Relaxed point defects in CdSnSb2 (I-42d)

Each is one defect in a periodic cell, named by the atoms that it adds and removes. Nearby atoms may have rearranged, and its site needn't be the most stable one. Unless it was free, the lattice is the bulk crystal's, which may come from another functional.

Cr in place of one Cd atom (Cd11CrSb24Sn12, atomic moments summing to 3.3 μB), loosely relaxed in HSE06:
48
Lattice="3.284 -9.852 -6.4874 3.284 9.852 -6.4874 9.852 -3.284 6.4874" pbc="T T T"
Cd 6.547 -3.226 -9.784
Sb 4.922 -4.907 -8.142
Sb 8.202 -1.638 -8.112
Sb 4.927 1.64 -8.112
Sn 6.566 -6.554 -6.52
Cd 3.281 -3.304 -6.484
Cd 9.852 -3.286 -6.483
Sn 6.557 -0.003 -6.496
Sn 13.146 -0.033 -6.468
Cd 3.292 3.299 -6.5
Cr 3.282 9.827 -6.473
Sb 4.913 -8.244 -4.954
Sb 8.197 -4.935 -4.868
Sb 14.744 -4.841 -4.945
Sb 4.927 -1.648 -4.866
Sb 8.196 1.646 -4.877
Sb 4.928 4.95 -4.871
Sb 11.484 -1.644 -4.844
Sn 6.551 -9.842 -3.252
Cd 3.308 -6.604 -3.281
Sn 6.568 -3.289 -3.253
Cd 3.282 -0.004 -3.255
Sn 6.564 3.287 -3.256
Cd 9.85 -6.57 -3.244
Sn 13.122 -3.289 -3.227
Cd 9.835 0.015 -3.242
Cd 9.867 6.556 -3.214
Sb 8.225 -8.235 -1.616
Sb 4.914 -4.925 -1.639
Sb 11.486 -4.933 -1.608
Sb 1.603 -1.58 -1.596
Sb 8.199 -1.645 -1.621
Sb 4.924 1.65 -1.632
Sb 11.499 1.653 -1.634
Sb 8.202 4.908 -1.61
Sb 11.547 -11.561 -1.55
Cd 6.571 -6.565 -0.009
Sn 3.284 -3.257 -0.007
Sn 9.847 -3.279 -0.011
Cd 6.561 0.004 0.003
Sn 9.85 3.26 0.001
Sb 11.487 -8.219 1.638
Sb 8.216 -4.922 1.619
Sb 4.926 -1.636 1.647
Sb 11.493 -1.639 1.608
Sb 8.213 1.626 1.646
Sn 9.865 -6.547 3.246
Sn 9.856 -0.037 3.26

Cr in place of one Cd atom (Cd11CrSb24Sn12, charge -1, atomic moments summing to 3.8 μB), relaxed in HSE06:
48
Lattice="3.284 -9.852 -6.4874 3.284 9.852 -6.4874 9.852 -3.284 6.4874" pbc="T T T"
Cd 6.535 -3.261 -9.76
Sb 4.918 -4.934 -8.128
Sb 8.208 -1.643 -8.121
Sb 4.923 1.637 -8.12
Sn 6.539 -6.577 -6.488
Cd 3.283 -3.303 -6.483
Cd 9.864 -3.277 -6.489
Sn 6.561 -0.007 -6.505
Cd 3.287 3.29 -6.492
Sb 4.871 -8.256 -4.935
Sb 8.198 -4.928 -4.879
Sb 14.822 -4.876 -4.937
Sb 4.924 -1.639 -4.857
Sb 11.515 -1.638 -4.864
Sb 8.193 1.64 -4.868
Sb 4.936 4.939 -4.868
Sn 6.535 -9.825 -3.272
Cd 3.313 -6.586 -3.272
Sn 6.571 -3.289 -3.252
Sn 13.159 -3.313 -3.272
Cd 9.842 -6.569 -3.243
Cd 3.246 -0.024 -3.224
Cd 9.855 0 -3.249
Sn 6.558 3.284 -3.248
Sb 11.55 -11.539 -1.56
Sb 8.199 -8.225 -1.621
Sb 4.932 -4.931 -1.626
Sb 11.497 -4.924 -1.622
Sb 8.205 -1.645 -1.615
Sb 4.908 1.648 -1.625
Sb 11.497 1.656 -1.632
Sb 8.217 4.913 -1.623
Sb 1.589 -1.602 -1.549
Sn 9.869 -9.867 -0.034
Cd 6.585 -6.563 0.013
Sn 3.28 -3.273 -0.032
Sn 9.853 -3.289 -0.006
Cr 0 -0.001 -0.002
Cd 6.551 0.006 0.007
Sn 9.87 3.29 0.007
Sb 11.477 -8.222 1.627
Sb 8.215 -4.914 1.646
Sb 4.901 -1.642 1.631
Sb 11.481 -1.636 1.624
Sb 8.214 1.648 1.621
Sn 9.818 -0.02 3.25
Sn 9.883 -6.547 3.255
Cd 6.58 -3.242 3.271

Cr in place of one Cd atom (Cd11CrSb24Sn12, charge +4, atomic moments summing to 3.4 μB), relaxed in HSE06:
48
Lattice="3.284 -9.852 -6.4874 3.284 9.852 -6.4874 9.852 -3.284 6.4874" pbc="T T T"
Cd 6.6 -3.23 -9.779
Cd 6.545 3.234 -9.78
Sn 9.828 -0.037 -9.722
Sb 4.941 -4.89 -8.165
Sb 8.176 -1.643 -8.088
Sb 4.937 1.648 -8.1
Sn 6.548 -6.56 -6.539
Cd 9.835 -3.295 -6.479
Sn 6.544 -0.001 -6.438
Sn 13.082 0.036 -6.417
Sn 6.607 6.549 -6.434
Sb 4.883 -8.292 -4.973
Sb 14.827 -4.837 -4.955
Sb 8.18 -4.954 -4.872
Sb 4.896 -1.671 -4.855
Sb 8.198 1.668 -4.875
Sb 4.922 4.912 -4.877
Sb 11.469 -1.672 -4.847
Cd 9.857 -6.587 -3.278
Cd 9.827 0.006 -3.256
Sn 6.562 -3.3 -3.227
Sn 13.154 -3.272 -3.219
Cd 3.26 -0.007 -3.239
Sn 6.561 3.298 -3.219
Sn 13.142 3.317 -3.19
Sb 8.202 -8.21 -1.662
Sb 4.888 -4.952 -1.663
Sb 11.482 -4.945 -1.662
Sb 11.483 1.631 -1.651
Sb 8.211 -1.651 -1.634
Sb 4.91 1.63 -1.648
Sb 8.224 4.934 -1.622
Sb 11.521 -11.465 -1.504
Sb 1.637 -1.62 -1.509
Cd 6.566 -6.568 -0.022
Cd 13.138 -6.573 -0.026
Sn 9.865 -3.289 0
Cd 6.571 0.019 -0.021
Cd 13.127 0.006 -0.004
Sn 9.869 3.284 -0.009
Sb 11.486 -8.166 1.621
Sb 8.211 -4.934 1.607
Sb 4.964 -1.631 1.634
Sb 11.498 -1.649 1.607
Sb 8.237 1.62 1.611
Cd 6.619 -3.276 3.279
Sn 9.874 -0.014 3.262
Cr 9.84 -3.269 6.439

Cr in place of one Cd atom (Cd11CrSb24Sn12, charge +2, atomic moments summing to 3.4 μB), relaxed in HSE06:
48
Lattice="3.284 -9.852 -6.4874 3.284 9.852 -6.4874 9.852 -3.284 6.4874" pbc="T T T"
Cr 6.567 -0.007 -12.966
Cd 6.556 -3.215 -9.816
Sn 9.822 0.007 -9.75
Sb 4.94 -4.872 -8.163
Sb 8.168 -1.624 -8.138
Sb 4.942 1.642 -8.135
Sn 6.596 -6.5 -6.522
Cd 9.849 -3.266 -6.528
Sn 6.545 0.001 -6.461
Cd 3.289 3.28 -6.492
Sn 13.089 0.034 -6.437
Sn 6.61 6.527 -6.433
Sb 4.942 -8.237 -5.039
Sb 14.752 -4.871 -5.023
Sb 8.217 -4.885 -4.884
Sb 11.469 -1.651 -4.87
Sb 8.199 1.66 -4.881
Sb 4.928 4.907 -4.863
Sb 4.908 -1.652 -4.848
Cd 3.288 -6.624 -3.323
Cd 9.849 -6.562 -3.277
Sn 13.142 -3.281 -3.256
Sn 6.565 -3.288 -3.222
Cd 3.251 -0.011 -3.21
Cd 9.818 -0.002 -3.248
Sn 6.568 3.275 -3.217
Sn 13.142 3.306 -3.165
Cd 9.899 6.566 -3.195
Sb 8.209 -8.197 -1.665
Sb 4.906 -4.958 -1.67
Sb 11.487 -4.929 -1.657
Sb 8.219 -1.657 -1.618
Sb 4.912 1.645 -1.627
Sb 11.475 1.618 -1.635
Sb 8.229 4.906 -1.62
Sb 11.511 -11.512 -1.494
Sb 1.643 -1.625 -1.494
Cd 6.572 -6.563 -0.002
Cd 13.134 -6.559 -0.012
Sn 9.868 -3.29 0.018
Cd 6.555 -0.014 -0.006
Sn 9.817 3.216 0.015
Sb 11.486 -8.172 1.623
Sb 8.232 -4.938 1.625
Sb 4.947 -1.644 1.65
Sb 11.499 -1.633 1.627
Sb 8.198 1.581 1.648
Sn 9.856 -0.036 3.309

Cr in place of one Cd atom (Cd11CrSb24Sn12, charge -2, atomic moments summing to 3.3 μB), loosely relaxed in HSE06:
48
Lattice="3.284 -9.852 -6.4874 3.284 9.852 -6.4874 9.852 -3.284 6.4874" pbc="T T T"
Cr 6.553 -0.017 -12.886
Cd 6.553 -3.301 -9.744
Sb 4.901 -4.948 -8.119
Sb 8.211 -1.639 -8.119
Sb 4.945 1.636 -8.14
Sn 6.53 -6.588 -6.486
Cd 9.881 -3.259 -6.477
Sn 6.555 -0.014 -6.499
Cd 3.312 3.313 -6.528
Cd 9.868 3.259 -6.485
Sb 4.841 -8.225 -4.919
Sb 8.2 -4.922 -4.897
Sb 14.804 -4.91 -4.897
Sb 4.918 -1.653 -4.856
Sb 11.556 -1.631 -4.873
Sb 8.196 1.627 -4.859
Sb 4.953 4.941 -4.877
Sn 6.522 -9.789 -3.268
Cd 3.332 -6.504 -3.255
Sn 13.141 -3.324 -3.254
Cd 3.255 0.01 -3.256
Cd 9.895 -0.005 -3.253
Cd 9.807 -6.571 -3.23
Sn 6.576 -3.301 -3.246
Sn 6.561 3.283 -3.243
Sb 11.669 -11.697 -1.625
Sb 8.191 -8.234 -1.602
Sb 4.959 -4.91 -1.579
Sb 11.489 -4.941 -1.605
Sb 8.206 -1.63 -1.627
Sb 1.524 -1.441 -1.557
Sb 4.918 1.642 -1.616
Sb 11.514 1.695 -1.64
Sb 8.222 4.909 -1.614
Sn 9.959 -9.928 -0.112
Sn 3.224 -3.211 -0.09
Cd 13.105 -6.626 0.042
Sn 9.836 -3.292 -0.018
Cd 6.535 -0.021 0.033
Sn 9.856 3.269 0.027
Sb 8.188 -4.918 1.608
Sb 4.857 -1.642 1.643
Sb 11.5 -1.621 1.562
Sb 8.197 1.627 1.649
Sb 11.426 -8.217 1.659
Cd 6.563 -3.251 3.233
Sn 9.84 -0.064 3.238
Sn 9.886 -6.469 3.261

Cr in place of one Cd atom (Cd11CrSb24Sn12, charge +1, atomic moments summing to 2.8 μB), relaxed in HSE06:
48
Lattice="3.284 -9.852 -6.4874 3.284 9.852 -6.4874 9.852 -3.284 6.4874" pbc="T T T"
Cr 6.565 -0.006 -12.964
Cd 6.558 -3.215 -9.801
Sb 4.929 -4.878 -8.152
Sb 8.184 -1.627 -8.125
Sb 4.931 1.638 -8.125
Sn 6.594 -6.506 -6.535
Cd 9.853 -3.277 -6.512
Sn 6.543 -0.003 -6.481
Cd 3.287 3.287 -6.488
Sn 6.603 6.533 -6.45
Sn 13.097 0.027 -6.448
Sb 4.94 -8.234 -5.029
Sb 14.752 -4.878 -5.02
Sb 8.212 -4.902 -4.873
Sb 11.475 -1.645 -4.861
Sb 8.195 1.647 -4.881
Sb 4.924 4.922 -4.856
Sb 4.908 -1.647 -4.842
Sn 6.542 -9.847 -3.269
Cd 3.288 -6.62 -3.309
Cd 9.858 -6.558 -3.265
Sn 13.142 -3.283 -3.266
Sn 6.566 -3.287 -3.24
Cd 3.256 -0.005 -3.214
Cd 9.816 0.004 -3.245
Sn 6.569 3.274 -3.238
Sn 13.142 3.31 -3.192
Cd 9.895 6.561 -3.195
Sb 8.208 -8.204 -1.656
Sb 4.917 -4.954 -1.661
Sb 11.5 -4.926 -1.642
Sb 8.204 -1.653 -1.611
Sb 4.92 1.646 -1.621
Sb 11.489 1.622 -1.636
Sb 8.215 4.906 -1.619
Sb 11.518 -11.513 -1.501
Sb 1.63 -1.622 -1.502
Cd 6.574 -6.565 0.002
Cd 13.13 -6.565 -0.005
Sn 9.867 -3.282 -0.007
Cd 6.557 -0.007 0.004
Sn 9.822 3.218 -0.009
Sb 11.485 -8.19 1.633
Sb 8.232 -4.924 1.623
Sb 11.494 -1.642 1.63
Sb 4.939 -1.65 1.652
Sb 8.202 1.6 1.652
Sn 9.856 -0.034 3.29
